Relaxed surfaces of AsInZr2S2 (P-3m1)

Miller indices refer to the conventional cell with roughly a = 3.7 Å, c = 10.5 Å. A slab's termination, or an adsorbate's site, needn't be the most stable one. Unless it was free, the lattice is the bulk crystal's, which may come from another functional.

A (0001) slab (1 As, 1 In, 2 S and 2 Zr atoms), relaxed in r2SCAN with the first 3 atoms held:
6
Lattice="3.7172 0 0 -1.8586 3.2192 0 0 0 23.9117" pbc="T T F"
As 0 0 10.589
Zr 0 2.146 12.193
S 1.859 1.073 13.679
S 0 2.146 7.535
Zr 1.859 1.073 8.939
In 1.855 1.071 16.415

A (0001) slab (2 As, 2 In, 4 S and 4 Zr atoms), relaxed in r2SCAN:
12
Lattice="3.7172 0 0 0 6.4383 0 0 0 26.6448" pbc="T T F"
In 0 0.105 8.34
S 0 2.13 10.232
S 1.859 5.392 10.194
Zr 1.859 1.09 11.777
Zr 0 4.275 11.76
As 1.859 3.237 13.327
As 0 6.42 13.318
Zr 0 2.129 14.868
Zr 1.859 5.382 14.885
S 1.859 1.089 16.413
S 0 4.265 16.451
In 1.859 3.114 18.304
